Relaxed structures from a DFT study of the bcc Mo(110) / about 7 Å of melt-quenched MoO3 / bcc Mo(110) junction

They can include metastable forms and reference structures, such as a clean host or a free molecule. Learned potentials proposed many of the starting structures, and made any amorphous part.

The stack (Mo131O33, net moment 0.6 μB), relaxed in r2SCAN under constraints:
164
Lattice="8.9118 0 0 -4.4559 9.4524 0 0 0 39" pbc="T T F"
Mo 2.228 0 6.5
Mo 6.684 0 6.5
Mo 0 1.575 6.5
Mo 4.456 1.575 6.5
Mo 2.228 3.151 6.5
Mo 6.684 3.151 6.5
Mo 0 4.726 6.5
Mo 4.456 4.726 6.5
Mo -2.228 6.302 6.5
Mo 2.228 6.302 6.5
Mo 0 7.877 6.5
Mo 4.456 7.877 6.5
Mo 0 0 8.728
Mo 4.456 0 8.728
Mo 2.228 1.575 8.728
Mo 6.684 1.575 8.728
Mo 0 3.151 8.728
Mo 4.456 3.151 8.728
Mo -2.228 4.726 8.728
Mo 2.228 4.726 8.728
Mo 0 6.302 8.728
Mo 4.456 6.302 8.728
Mo -2.228 7.877 8.728
Mo 2.228 7.877 8.728
Mo 6.683 0.001 10.946
Mo 2.234 3.154 10.944
Mo 4.455 4.72 10.939
Mo 2.229 0.011 10.952
Mo 0.004 1.58 10.961
Mo 4.451 1.571 10.957
Mo 6.694 3.157 10.952
Mo 0 4.733 10.951
Mo -2.232 6.311 10.957
Mo 2.232 6.3 10.963
Mo -0.005 7.886 10.955
Mo 4.46 7.883 10.955
Mo 8.888 0.037 13.185
Mo 2.202 1.578 13.239
Mo 6.644 1.597 13.178
Mo 4.431 3.149 13.164
Mo 0.009 3.178 13.171
Mo 2.202 4.743 13.218
Mo 6.649 4.723 13.17
Mo -0.015 6.304 13.194
Mo 4.423 6.324 13.199
Mo -2.229 7.884 13.208
Mo 2.179 7.896 13.186
Mo -0.029 9.441 13.205
Mo 6.614 3.168 15.286
Mo 4.337 7.863 15.286
Mo 4.4 1.533 15.438
Mo -0.214 1.589 15.403
Mo 2.196 3.192 15.428
Mo 4.42 4.704 15.379
Mo -0.18 4.819 15.4
Mo -2.291 6.382 15.386
Mo 2.153 9.395 15.425
Mo 2.107 6.286 15.487
Mo -0.122 7.864 15.495
Mo 2.106 0.095 15.559
O 2.842 1.667 16.64
O 4.98 6.423 16.616
O 5.146 2.994 16.718
O 0.58 3.278 16.657
O 2.905 7.965 16.724
O 2.907 4.8 16.765
O -1.7 7.842 16.788
O 0.561 6.223 16.871
O 0.601 9.348 16.885
O 0.657 0.684 16.978
Mo 7.781 0.269 17.952
O 6.13 4.819 18.116
Mo 0.105 2.325 18.284
Mo 4.202 5.279 18.265
Mo -1.999 6.665 18.437
O 7.171 2.084 18.662
O 4.74 8.531 18.765
Mo 5.328 3.157 18.914
Mo 0.005 5.913 18.874
Mo 0.837 9.232 18.898
O 3.381 3.695 19.172
O -0.163 3.977 19.314
O 4.622 1.337 19.447
O -1.652 8.429 19.437
O 3.002 6.209 19.52
O 0.756 7.524 19.492
O 1.243 1.587 19.554
O 2.554 9.245 19.754
O 5.366 6.272 19.883
Mo -2.958 9.351 20.317
Mo 3.923 7.784 20.406
Mo 4.319 4.687 20.637
O 6.168 3.692 20.702
O -0.229 5.626 21.118
Mo -0.945 3.915 21.312
O 2.643 0.868 22.016
O -3.948 8.695 21.959
O 0.419 2.657 22.087
O 2.865 4.14 22.117
O 2.815 7.294 22.193
O -1.701 7.397 22.236
O 7.25 1.001 22.317
O 5.012 5.678 22.343
O 0.59 8.901 22.281
Mo -0.907 5.791 23.146
Mo 3.527 2.551 23.33
Mo -1.044 8.93 23.437
Mo 1.235 1.008 23.469
Mo 5.641 1.005 23.481
Mo 1.223 4.085 23.492
Mo 5.778 4.137 23.485
Mo 3.352 5.707 23.501
Mo -3.22 7.316 23.522
Mo 1.229 7.361 23.48
Mo 3.509 8.899 23.503
Mo -1.06 2.536 23.551
Mo 1.186 2.591 25.637
Mo 1.158 8.874 25.64
Mo 3.386 1.019 25.688
Mo 7.846 0.986 25.728
Mo 5.601 2.58 25.695
Mo 3.396 4.14 25.682
Mo -1.054 4.179 25.692
Mo 1.121 5.73 25.658
Mo 5.635 5.708 25.657
Mo -1.076 7.296 25.676
Mo 3.382 7.299 25.713
Mo -3.289 8.889 25.696
Mo 1.14 1.009 27.935
Mo 5.59 1.017 27.939
Mo -1.074 2.591 27.916
Mo 3.353 2.583 27.911
Mo 1.14 4.168 27.924
Mo 5.593 4.157 27.925
Mo -1.099 5.737 27.91
Mo 3.364 5.731 27.911
Mo -3.318 7.304 27.936
Mo 1.131 7.31 27.931
Mo -1.077 8.887 27.906
Mo 3.355 8.885 27.917
Mo 3.367 1.011 30.148
Mo 7.823 1.011 30.148
Mo 1.139 2.587 30.148
Mo 5.595 2.587 30.148
Mo -1.089 4.162 30.148
Mo 3.367 4.162 30.148
Mo 1.139 5.737 30.148
Mo 5.595 5.737 30.148
Mo -1.089 7.313 30.148
Mo 3.367 7.313 30.148
Mo -3.317 8.888 30.148
Mo 1.139 8.888 30.148
Mo 1.139 1.011 32.376
Mo 5.595 1.011 32.376
Mo -1.089 2.587 32.376
Mo 3.367 2.587 32.376
Mo 1.139 4.162 32.376
Mo 5.595 4.162 32.376
Mo -1.089 5.737 32.376
Mo 3.367 5.737 32.376
Mo -3.317 7.313 32.376
Mo 1.139 7.313 32.376
Mo -1.089 8.888 32.376
Mo 3.367 8.888 32.376

One of the parted halves (Mo60O7), relaxed in r2SCAN with the first 24 atoms held:
67
Lattice="8.9118 0 0 -4.4559 9.4524 0 0 0 39" pbc="T T F"
Mo 2.228 0 6.5
Mo 6.684 0 6.5
Mo 0 1.575 6.5
Mo 4.456 1.575 6.5
Mo 2.228 3.151 6.5
Mo 6.684 3.151 6.5
Mo 0 4.726 6.5
Mo 4.456 4.726 6.5
Mo -2.228 6.302 6.5
Mo 2.228 6.302 6.5
Mo 0 7.877 6.5
Mo 4.456 7.877 6.5
Mo 0 0 8.728
Mo 4.456 0 8.728
Mo 2.228 1.575 8.728
Mo 6.684 1.575 8.728
Mo 0 3.151 8.728
Mo 4.456 3.151 8.728
Mo -2.228 4.726 8.728
Mo 2.228 4.726 8.728
Mo 0 6.302 8.728
Mo 4.456 6.302 8.728
Mo -2.228 7.877 8.728
Mo 2.228 7.877 8.728
Mo -0.014 1.579 10.948
Mo 4.469 1.57 10.942
Mo 4.446 4.725 10.94
Mo -0.009 7.877 10.948
Mo 2.224 0.004 10.952
Mo 2.235 3.148 10.957
Mo 6.675 3.154 10.968
Mo 0.008 4.73 10.955
Mo -2.221 6.294 10.966
Mo 2.222 6.306 10.955
Mo 4.463 7.87 10.975
Mo 2.229 9.45 10.959
Mo 2.252 1.561 13.132
Mo 8.908 0.005 13.205
Mo 6.646 1.596 13.23
Mo 0.01 3.129 13.176
Mo 4.441 3.174 13.215
Mo 2.218 4.709 13.196
Mo 6.673 4.729 13.173
Mo 0.008 6.266 13.233
Mo 4.43 6.321 13.189
Mo -2.194 7.863 13.229
Mo 2.193 7.884 13.205
Mo -0.006 9.451 13.209
Mo 0.074 1.601 15.303
Mo 4.429 7.834 15.313
Mo 2.153 0.017 15.398
Mo 4.312 1.547 15.419
Mo 2.135 3.148 15.385
Mo 6.747 3.135 15.402
Mo 4.542 4.65 15.389
Mo -0.059 4.798 15.398
Mo -2.315 6.289 15.42
Mo 2.261 6.352 15.463
Mo 0.007 7.929 15.504
Mo 2.252 9.446 15.463
O 7.433 1.598 16.545
O 5.049 3.116 16.548
O 1.728 4.717 16.546
O -2.866 7.928 16.55
O 5.006 0.02 16.615
O -0.637 6.362 16.578
O 2.9 7.856 16.621

One of the parted halves (Mo71O26), relaxed in r2SCAN with the first 24 atoms held:
97
Lattice="8.9118 0 0 -4.4559 9.4524 0 0 0 39" pbc="T T F"
Mo 3.003 0.974 30.086
Mo 7.459 0.974 30.086
Mo 0.775 2.549 30.086
Mo 5.231 2.549 30.086
Mo -1.453 4.124 30.086
Mo 3.003 4.124 30.086
Mo 0.775 5.7 30.086
Mo 5.231 5.7 30.086
Mo -1.453 7.275 30.086
Mo 3.003 7.275 30.086
Mo -3.681 8.851 30.086
Mo 0.775 8.851 30.086
Mo 0.775 0.974 32.314
Mo 5.231 0.974 32.314
Mo 3.003 2.549 32.314
Mo 7.459 2.549 32.314
Mo 0.775 4.124 32.314
Mo 5.231 4.124 32.314
Mo -1.453 5.7 32.314
Mo 3.003 5.7 32.314
Mo 0.775 7.275 32.314
Mo 5.231 7.275 32.314
Mo -1.453 8.851 32.314
Mo 3.003 8.851 32.314
O 7.456 2.225 17.2
O 4.054 6.894 17.181
O 3.594 0.195 17.714
O 2.781 3.266 18.063
O 0.239 4.711 18.229
Mo 2.059 4.852 18.728
Mo 3.503 7.135 18.742
Mo 7.098 2.267 18.833
Mo 3.16 1.566 18.913
Mo -0.608 8.033 18.852
O 1.392 1.041 19.048
O 1.48 7.166 18.999
O 2.985 9.026 19.007
O 5.402 1.27 19.191
O -1.411 6.279 19.482
O 6.21 3.871 19.734
Mo -0.788 4.437 19.744
O 5.001 8.034 19.758
O 3.696 5.514 19.864
Mo -0.09 0.571 20.042
O -0.296 2.565 19.97
Mo 1.216 8.995 19.98
O -0.94 9.396 20.271
O 3.641 2.74 20.379
Mo -2.175 7.682 20.628
Mo 2.314 4.164 21.062
Mo 4.781 4.28 21.142
O 5.895 6.058 21.641
O 8.127 0.889 21.91
O -0.852 4.257 21.878
O 1.266 8.956 21.943
O 1.513 2.57 22.058
O 5.719 2.626 22.143
O 1.389 5.78 22.085
O -0.887 7.3 22.14
O 3.529 7.353 22.181
O -3.006 8.848 22.16
Mo 7.438 2.588 23.257
Mo 0.696 4.171 23.288
Mo -1.636 5.638 23.266
Mo 2.881 8.911 23.333
Mo 0.716 0.999 23.365
Mo 5.081 1.008 23.405
Mo 2.981 5.753 23.37
Mo 5.124 7.138 23.38
Mo 0.677 7.296 23.403
Mo -1.486 8.852 23.51
Mo 2.924 2.554 23.556
Mo 5.127 4.02 23.597
Mo 2.979 0.984 25.646
Mo 7.432 0.975 25.582
Mo 0.728 2.549 25.618
Mo -1.447 4.132 25.589
Mo 0.74 5.703 25.574
Mo -1.477 7.296 25.596
Mo 2.98 7.278 25.607
Mo -3.725 8.862 25.579
Mo 0.777 8.85 25.636
Mo 5.245 2.521 25.707
Mo 2.951 4.12 25.652
Mo 5.215 5.724 25.67
Mo 0.77 0.971 27.85
Mo 0.772 7.28 27.849
Mo 5.234 7.274 27.849
Mo 5.233 0.974 27.869
Mo 7.468 2.549 27.865
Mo 3.002 2.551 27.868
Mo 0.766 4.126 27.861
Mo 5.235 4.126 27.873
Mo -1.444 5.693 27.859
Mo 2.99 5.707 27.87
Mo -1.456 8.848 27.864
Mo 3.014 8.854 27.851

One of the parted halves (Mo71O26, net moment 3.1 μB), relaxed in r2SCAN with the first 24 atoms held:
97
Lattice="8.9118 0 0 -4.4559 9.4524 0 0 0 39" pbc="T T F"
Mo 3.003 0.974 30.086
Mo 7.459 0.974 30.086
Mo 0.775 2.549 30.086
Mo 5.231 2.549 30.086
Mo -1.453 4.124 30.086
Mo 3.003 4.124 30.086
Mo 0.775 5.7 30.086
Mo 5.231 5.7 30.086
Mo -1.453 7.275 30.086
Mo 3.003 7.275 30.086
Mo -3.681 8.851 30.086
Mo 0.775 8.851 30.086
Mo 0.775 0.974 32.314
Mo 5.231 0.974 32.314
Mo 3.003 2.549 32.314
Mo 7.459 2.549 32.314
Mo 0.775 4.124 32.314
Mo 5.231 4.124 32.314
Mo -1.453 5.7 32.314
Mo 3.003 5.7 32.314
Mo 0.775 7.275 32.314
Mo 5.231 7.275 32.314
Mo -1.453 8.851 32.314
Mo 3.003 8.851 32.314
O 7.489 2.308 17.187
O 3.981 6.925 17.195
O 3.497 0.11 17.675
O 2.883 3.305 17.966
O 0.291 4.787 18.233
Mo 2.08 4.791 18.688
Mo 7.102 2.33 18.812
Mo 3.447 7.168 18.759
Mo -0.606 8.058 18.762
Mo 3.162 1.598 18.928
O 1.372 1.075 18.999
O 1.392 7.292 19.035
O 2.972 9.071 19.004
O 5.383 1.316 19.098
O -1.405 6.317 19.376
O 6.194 3.911 19.723
O 4.979 8.025 19.741
Mo -0.812 4.485 19.777
O 3.642 5.534 19.867
Mo -0.102 0.604 20.018
O -0.3 2.585 19.968
Mo 1.196 9.074 19.978
O -0.944 9.402 20.215
O 3.656 2.747 20.383
Mo -2.172 7.687 20.612
Mo 2.286 4.148 21.041
Mo 4.765 4.301 21.129
O 5.89 6.061 21.633
O 8.135 0.894 21.91
O -0.859 4.261 21.899
O 1.263 8.995 21.92
O 1.515 2.557 22.055
O 5.718 2.639 22.133
O 1.391 5.76 22.089
O -0.872 7.301 22.151
O 3.522 7.351 22.184
O -3.005 8.844 22.171
Mo 7.434 2.585 23.253
Mo 0.691 4.158 23.297
Mo -1.641 5.639 23.269
Mo 2.874 8.913 23.329
Mo 0.719 0.989 23.363
Mo 5.078 1.014 23.397
Mo 2.981 5.754 23.379
Mo 5.125 7.14 23.377
Mo 0.685 7.286 23.417
Mo -1.481 8.843 23.511
Mo 2.92 2.55 23.558
Mo 5.123 4.023 23.587
Mo 2.978 0.984 25.648
Mo 7.431 0.974 25.579
Mo 0.726 2.551 25.62
Mo -1.453 4.13 25.592
Mo 0.733 5.705 25.569
Mo -1.481 7.298 25.597
Mo 2.983 7.277 25.609
Mo -3.727 8.864 25.579
Mo 0.776 8.851 25.635
Mo 5.244 2.524 25.705
Mo 2.951 4.121 25.652
Mo 5.214 5.724 25.67
Mo 0.769 0.97 27.85
Mo 0.772 7.28 27.849
Mo 5.234 7.273 27.85
Mo 5.234 0.975 27.868
Mo 7.466 2.549 27.866
Mo 3.002 2.552 27.867
Mo 0.766 4.124 27.861
Mo 5.233 4.125 27.872
Mo -1.443 5.692 27.859
Mo 2.988 5.706 27.869
Mo -1.457 8.848 27.864
Mo 3.013 8.854 27.852

One of the parted halves (Mo60O6), relaxed in r2SCAN with the first 24 atoms held:
66
Lattice="8.9118 0 0 -4.4559 9.4524 0 0 0 39" pbc="T T F"
Mo 2.228 0 6.5
Mo 6.684 0 6.5
Mo 0 1.575 6.5
Mo 4.456 1.575 6.5
Mo 2.228 3.151 6.5
Mo 6.684 3.151 6.5
Mo 0 4.726 6.5
Mo 4.456 4.726 6.5
Mo -2.228 6.302 6.5
Mo 2.228 6.302 6.5
Mo 0 7.877 6.5
Mo 4.456 7.877 6.5
Mo 0 0 8.728
Mo 4.456 0 8.728
Mo 2.228 1.575 8.728
Mo 6.684 1.575 8.728
Mo 0 3.151 8.728
Mo 4.456 3.151 8.728
Mo -2.228 4.726 8.728
Mo 2.228 4.726 8.728
Mo 0 6.302 8.728
Mo 4.456 6.302 8.728
Mo -2.228 7.877 8.728
Mo 2.228 7.877 8.728
Mo 4.448 1.572 10.943
Mo 0.002 4.732 10.944
Mo 4.45 4.731 10.941
Mo 2.233 0.004 10.953
Mo 6.687 0.005 10.952
Mo 0.001 1.587 10.952
Mo 2.228 3.153 10.961
Mo 6.685 3.157 10.972
Mo -2.226 6.304 10.968
Mo 2.23 6.299 10.956
Mo -0.004 7.875 10.957
Mo 4.455 7.891 10.96
Mo 6.713 1.599 13.149
Mo 4.474 0.021 13.193
Mo 2.239 1.563 13.2
Mo 0.048 3.141 13.236
Mo 4.452 3.16 13.183
Mo -2.186 4.721 13.176
Mo 2.232 4.728 13.206
Mo 0.043 6.312 13.243
Mo 4.462 6.287 13.199
Mo -2.2 7.863 13.206
Mo 2.229 7.915 13.179
Mo -4.42 9.438 13.209
Mo 4.569 1.552 15.258
Mo 6.689 3.157 15.318
Mo 4.571 4.704 15.288
Mo 4.485 7.874 15.29
Mo -0.033 1.614 15.402
Mo -2.222 6.369 15.417
Mo 0.082 7.878 15.405
Mo 2.276 9.4 15.396
Mo 2.291 0.055 15.482
Mo 2.361 3.146 15.477
Mo -0.002 4.769 15.497
Mo 2.355 6.234 15.453
O 1.64 1.599 16.59
O -0.681 3.163 16.567
O 1.753 4.706 16.624
O -0.616 6.375 16.6
O -2.892 7.937 16.567
O 1.79 7.857 16.58

One of the parted halves (Mo71O27), relaxed in r2SCAN with the first 24 atoms held:
98
Lattice="8.9118 0 0 -4.4559 9.4524 0 0 0 39" pbc="T T F"
Mo 0.819 0.331 30.132
Mo 5.275 0.331 30.132
Mo 3.047 1.907 30.132
Mo 7.503 1.907 30.132
Mo 0.819 3.482 30.132
Mo 5.275 3.482 30.132
Mo -1.409 5.058 30.132
Mo 3.047 5.058 30.132
Mo 0.819 6.633 30.132
Mo 5.275 6.633 30.132
Mo -1.409 8.208 30.132
Mo 3.047 8.208 30.132
Mo 3.047 0.331 32.36
Mo 7.503 0.331 32.36
Mo 0.819 1.907 32.36
Mo 5.275 1.907 32.36
Mo -1.409 3.482 32.36
Mo 3.047 3.482 32.36
Mo 0.819 5.058 32.36
Mo 5.275 5.058 32.36
Mo -1.409 6.633 32.36
Mo 3.047 6.633 32.36
Mo -3.637 8.208 32.36
Mo 0.819 8.208 32.36
O 3.474 6.888 16.878
O 3.336 3.19 17.06
O 5.573 4.989 17.148
O 8.383 0.766 17.161
O 5.976 2.183 17.433
Mo 3.512 8.459 17.727
Mo 4.707 3.551 17.952
Mo 5.018 6.587 18.239
O 3.267 0.562 18.523
Mo 7.674 2.001 18.509
Mo 5.361 0.682 18.868
O 4.056 4.954 19.126
O -3.818 8.615 19.064
O 0.551 8.223 19.267
O 0.745 2.029 19.477
O 6.928 3.674 19.469
Mo 1.852 0.528 19.609
O -2.228 6.641 19.551
O 7.258 0.457 19.731
O 4.684 2.413 19.665
O 0.269 5.221 19.747
Mo -0.42 6.859 20.044
Mo 3.445 7.76 20.431
Mo -0.259 3.436 20.525
Mo 4.872 6.024 20.635
Mo 6.433 2.102 20.691
O 2.169 0.214 21.3
O 1.984 7.198 21.574
O -0.567 7.6 21.742
O -0.763 2.102 22.006
O 4.085 8.811 21.955
O 5.859 3.444 22.145
O 1.338 3.461 22.144
O 3.694 5.039 22.092
O 5.904 0.539 22.158
O -0.81 4.899 22.151
O 3.639 1.959 22.3
O -3.081 6.594 22.309
Mo 0.834 8.116 23.201
Mo 2.827 6.484 23.346
Mo 2.855 0.392 23.366
Mo 2.963 3.495 23.407
Mo -1.394 6.684 23.426
Mo 7.485 0.352 23.469
Mo 0.724 1.94 23.495
Mo 5.19 1.935 23.539
Mo 5.169 4.946 23.533
Mo 0.745 5.002 23.48
Mo -3.641 8.246 23.496
Mo -1.567 3.484 23.557
Mo 5.238 0.314 25.636
Mo 0.797 3.485 25.628
Mo 5.243 6.655 25.643
Mo -1.394 8.211 25.638
Mo 3.017 8.215 25.586
Mo 0.814 0.338 25.699
Mo 3.025 1.892 25.682
Mo 7.479 1.897 25.705
Mo 5.234 3.494 25.745
Mo -1.432 5.067 25.68
Mo 3.026 5.061 25.705
Mo 0.811 6.662 25.65
Mo 3.057 0.33 27.908
Mo 7.499 0.322 27.903
Mo 0.825 1.895 27.917
Mo 5.271 1.894 27.92
Mo -1.394 3.483 27.907
Mo 3.016 3.484 27.9
Mo 5.279 5.05 27.921
Mo 0.809 5.064 27.921
Mo -1.413 6.645 27.899
Mo 3.054 6.631 27.895
Mo -3.639 8.2 27.891
Mo 0.831 8.207 27.881

One of the parted halves (Mo71O27, net moment 1.8 μB), relaxed in r2SCAN with the first 24 atoms held:
98
Lattice="8.9118 0 0 -4.4559 9.4524 0 0 0 39" pbc="T T F"
Mo 0.819 0.331 30.132
Mo 5.275 0.331 30.132
Mo 3.047 1.907 30.132
Mo 7.503 1.907 30.132
Mo 0.819 3.482 30.132
Mo 5.275 3.482 30.132
Mo -1.409 5.058 30.132
Mo 3.047 5.058 30.132
Mo 0.819 6.633 30.132
Mo 5.275 6.633 30.132
Mo -1.409 8.208 30.132
Mo 3.047 8.208 30.132
Mo 3.047 0.331 32.36
Mo 7.503 0.331 32.36
Mo 0.819 1.907 32.36
Mo 5.275 1.907 32.36
Mo -1.409 3.482 32.36
Mo 3.047 3.482 32.36
Mo 0.819 5.058 32.36
Mo 5.275 5.058 32.36
Mo -1.409 6.633 32.36
Mo 3.047 6.633 32.36
Mo -3.637 8.208 32.36
Mo 0.819 8.208 32.36
O 3.484 6.979 16.847
O 3.354 3.231 17.002
O 8.314 0.771 17.157
O 5.571 5.056 17.153
O 5.985 2.274 17.428
Mo 3.443 8.511 17.775
Mo 4.701 3.599 17.921
Mo 4.999 6.628 18.254
O 3.215 0.613 18.439
Mo 7.664 2.063 18.542
Mo 5.28 0.7 18.835
O 4.013 5.01 19.096
O -3.881 8.641 19.073
O 0.491 8.323 19.346
O 0.668 2.02 19.414
O 6.914 3.71 19.513
Mo 1.866 0.548 19.612
O 4.667 2.445 19.641
O -2.309 6.653 19.625
O 7.203 0.456 19.664
O 0.321 5.214 19.71
Mo -0.432 6.833 20.032
Mo 3.437 7.759 20.449
Mo -0.259 3.464 20.555
Mo 4.859 6.022 20.637
Mo 6.41 2.104 20.677
O 2.096 0.255 21.334
O 1.969 7.197 21.589
O -0.6 7.632 21.779
O -0.786 2.072 22.036
O 4.072 8.811 21.967
O 5.887 0.54 22.147
O 5.856 3.445 22.148
O 1.33 3.464 22.149
O 3.685 5.032 22.108
O -0.809 4.915 22.156
O 3.63 1.966 22.29
O -3.1 6.59 22.321
Mo 0.832 8.122 23.194
Mo 2.851 0.388 23.345
Mo 2.957 3.497 23.407
Mo 2.822 6.496 23.351
Mo -1.401 6.686 23.417
Mo 7.471 0.369 23.453
Mo 0.731 1.939 23.497
Mo 5.179 1.938 23.533
Mo 5.171 4.947 23.538
Mo 0.742 5.012 23.485
Mo -3.646 8.251 23.501
Mo -1.57 3.485 23.555
Mo 5.238 0.313 25.632
Mo 0.795 3.484 25.627
Mo 5.24 6.656 25.645
Mo -1.392 8.211 25.637
Mo 3.017 8.212 25.595
Mo 0.812 0.338 25.696
Mo 3.027 1.89 25.679
Mo 7.478 1.897 25.702
Mo 5.232 3.494 25.747
Mo -1.433 5.064 25.687
Mo 3.028 5.059 25.707
Mo 0.807 6.66 25.651
Mo 3.057 0.33 27.907
Mo 7.499 0.323 27.903
Mo 0.826 1.895 27.916
Mo 5.271 1.894 27.919
Mo -1.394 3.485 27.907
Mo 3.015 3.485 27.9
Mo 5.279 5.05 27.923
Mo 0.81 5.064 27.924
Mo -1.414 6.646 27.898
Mo 3.054 6.633 27.895
Mo -3.638 8.201 27.893
Mo 0.83 8.208 27.882

One of the parted halves (Mo70O24), relaxed in r2SCAN with the first 24 atoms held:
94
Lattice="8.9118 0 0 -4.4559 9.4524 0 0 0 39" pbc="T T F"
Mo 2.228 0 6.5
Mo 6.684 0 6.5
Mo 0 1.575 6.5
Mo 4.456 1.575 6.5
Mo 2.228 3.151 6.5
Mo 6.684 3.151 6.5
Mo 0 4.726 6.5
Mo 4.456 4.726 6.5
Mo -2.228 6.302 6.5
Mo 2.228 6.302 6.5
Mo 0 7.877 6.5
Mo 4.456 7.877 6.5
Mo 0 0 8.728
Mo 4.456 0 8.728
Mo 2.228 1.575 8.728
Mo 6.684 1.575 8.728
Mo 0 3.151 8.728
Mo 4.456 3.151 8.728
Mo -2.228 4.726 8.728
Mo 2.228 4.726 8.728
Mo 0 6.302 8.728
Mo 4.456 6.302 8.728
Mo -2.228 7.877 8.728
Mo 2.228 7.877 8.728
Mo 2.232 3.139 10.941
Mo -0.002 4.726 10.95
Mo 4.445 4.722 10.935
Mo -2.227 6.307 10.946
Mo 2.228 0.001 10.96
Mo 0.002 1.569 10.964
Mo 4.451 1.567 10.955
Mo 6.69 3.146 10.955
Mo 2.227 6.297 10.954
Mo 0.002 7.883 10.964
Mo 4.453 7.883 10.956
Mo 2.232 9.447 10.962
Mo 6.634 4.71 13.145
Mo 8.896 0.022 13.229
Mo 2.194 1.571 13.243
Mo 6.654 1.577 13.186
Mo 4.42 3.123 13.167
Mo 0.003 3.163 13.181
Mo 2.199 4.739 13.197
Mo -0.028 6.301 13.177
Mo 4.447 6.314 13.156
Mo -2.242 7.879 13.205
Mo 2.194 7.895 13.219
Mo -0.02 9.437 13.222
Mo 6.622 3.169 15.273
Mo 4.38 4.723 15.328
Mo 2.168 6.164 15.343
Mo 4.401 1.578 15.447
Mo 2.143 3.152 15.441
Mo -0.213 4.777 15.358
Mo -2.278 6.331 15.375
Mo 4.357 7.794 15.352
Mo -0.098 7.937 15.446
Mo -0.213 1.561 15.454
Mo 2.186 9.433 15.495
Mo 2.13 0.094 15.586
O 5.093 3.172 16.65
O 2.87 1.663 16.684
O 0.525 3.258 16.735
O 5.041 6.219 16.672
O 0.648 6.274 16.691
O -1.679 7.775 16.737
O 2.893 4.671 16.769
O 3.061 8.203 16.847
O 0.675 9.247 16.983
O 0.697 0.731 17.052
Mo 8.007 0.228 18.222
Mo 4.431 4.757 18.17
O 6.404 4.542 18.364
Mo -1.893 6.547 18.384
Mo 0.374 2.354 18.464
O 4.973 8.227 18.538
Mo 0.211 5.876 18.584
Mo 0.946 9.063 18.921
O 7.517 2.055 19.122
O 0.204 4.138 19.239
O 3.469 6.12 19.326
O -1.441 8.448 19.26
O 5.001 1.278 19.558
Mo 5.763 3.073 19.565
O 0.907 7.288 19.584
O 3.756 3.63 19.741
O 1.623 1.81 19.752
Mo -2.933 9.382 19.828
O 2.646 8.939 19.9
O 5.892 6.383 20.18
Mo 4.197 7.711 20.293
Mo 4.633 5.066 20.688
O 5.904 3.627 21.321
O -3.57 8.802 21.488

One of the parted halves (Mo70O24, net moment 0.2 μB), relaxed in r2SCAN with the first 24 atoms held:
94
Lattice="8.9118 0 0 -4.4559 9.4524 0 0 0 39" pbc="T T F"
Mo 2.228 0 6.5
Mo 6.684 0 6.5
Mo 0 1.575 6.5
Mo 4.456 1.575 6.5
Mo 2.228 3.151 6.5
Mo 6.684 3.151 6.5
Mo 0 4.726 6.5
Mo 4.456 4.726 6.5
Mo -2.228 6.302 6.5
Mo 2.228 6.302 6.5
Mo 0 7.877 6.5
Mo 4.456 7.877 6.5
Mo 0 0 8.728
Mo 4.456 0 8.728
Mo 2.228 1.575 8.728
Mo 6.684 1.575 8.728
Mo 0 3.151 8.728
Mo 4.456 3.151 8.728
Mo -2.228 4.726 8.728
Mo 2.228 4.726 8.728
Mo 0 6.302 8.728
Mo 4.456 6.302 8.728
Mo -2.228 7.877 8.728
Mo 2.228 7.877 8.728
Mo 2.231 3.14 10.942
Mo -0.003 4.727 10.949
Mo 4.446 4.721 10.933
Mo -2.228 6.306 10.948
Mo 2.229 0.001 10.961
Mo 0.003 1.571 10.963
Mo 4.45 1.567 10.955
Mo 6.693 3.145 10.956
Mo 2.228 6.296 10.956
Mo 0.001 7.883 10.961
Mo 4.455 7.881 10.953
Mo 2.232 9.445 10.964
Mo 6.633 4.708 13.145
Mo 8.9 0.02 13.228
Mo 2.192 1.57 13.246
Mo 6.652 1.582 13.185
Mo 4.418 3.127 13.161
Mo 0.007 3.163 13.182
Mo 2.192 4.743 13.198
Mo -0.022 6.301 13.183
Mo 4.441 6.316 13.163
Mo -2.239 7.876 13.203
Mo 2.19 7.9 13.21
Mo -0.022 9.441 13.224
Mo 6.62 3.172 15.275
Mo 4.363 4.714 15.309
Mo 4.355 7.789 15.336
Mo 2.146 3.152 15.443
Mo -0.22 4.784 15.366
Mo 2.169 6.188 15.388
Mo -2.281 6.324 15.375
Mo -0.117 7.915 15.446
Mo -0.221 1.557 15.457
Mo 4.398 1.571 15.452
Mo 2.187 9.429 15.474
Mo 2.124 0.093 15.584
O 5.093 3.191 16.649
O 2.864 1.664 16.686
O 0.525 3.254 16.733
O 2.875 4.697 16.75
O 5.049 6.169 16.672
O 0.634 6.269 16.715
O -1.689 7.761 16.747
O 3.021 8.148 16.816
O 0.654 9.273 16.926
O 0.696 0.72 17.049
Mo 7.99 0.216 18.198
Mo 4.416 4.708 18.2
O 6.402 4.518 18.407
Mo -1.894 6.518 18.394
Mo 0.358 2.341 18.457
O 4.937 8.208 18.526
Mo 0.209 5.869 18.617
Mo 0.928 9.046 18.876
O 7.511 2.02 19.129
O 0.201 4.116 19.252
O -1.475 8.422 19.263
O 3.44 6.078 19.366
O 4.963 1.273 19.529
Mo 5.765 3.033 19.599
O 0.893 7.272 19.621
O 1.601 1.788 19.745
O 3.758 3.596 19.782
Mo -2.961 9.36 19.818
O 2.64 8.897 19.859
O 5.877 6.379 20.184
Mo 4.169 7.679 20.279
Mo 4.637 5.038 20.723
O 5.919 3.586 21.344
O -3.613 8.786 21.475
